Relaxed surfaces of CaCO3 (R-3c)

Miller indices refer to the conventional cell with roughly a = 5.0 Å, c = 16.9 Å. A slab's termination, or an adsorbate's site, needn't be the most stable one. Unless it was free, the lattice is the bulk crystal's, which may come from another functional.

A (10-14) slab (8 C, 8 Ca and 24 O atoms), relaxed in r2SCAN+rVV10:
40
Lattice="4.9936 0 0 0 8.0387 0 0 0 25.6119" pbc="T T F"
O 1.029 2.308 7.698
O 3.964 6.328 7.698
O 3.828 2.629 8.101
O 1.166 6.648 8.101
Ca 2.512 0.612 8.326
C 0.077 2.901 8.301
Ca 2.482 4.632 8.326
C 4.917 6.921 8.301
O 0.373 3.874 9.12
O 4.621 7.894 9.12
O 2.022 1.121 10.513
O 2.971 5.141 10.513
C 2.493 2.024 11.299
C 2.501 6.044 11.299
Ca 0.018 0.189 11.367
O 3.761 2.189 11.408
Ca 4.976 4.209 11.367
O 1.233 6.208 11.408
O 1.686 2.731 12.01
O 3.307 6.75 12.01
O 0.81 0.371 13.602
O 4.183 4.39 13.602
O 3.73 0.913 14.204
Ca 2.479 2.913 14.245
O 1.264 4.933 14.204
Ca 2.515 6.932 14.245
C 0.004 1.078 14.313
C 4.99 5.097 14.313
O 0.475 1.981 15.099
O 4.519 6 15.099
O 2.87 3.247 16.492
O 2.124 7.267 16.492
C 2.42 0.201 17.311
Ca 4.978 2.49 17.286
C 2.574 4.22 17.311
Ca 0.015 6.509 17.286
O 3.663 0.473 17.511
O 1.331 4.493 17.511
O 1.467 0.794 17.914
O 3.526 4.813 17.914
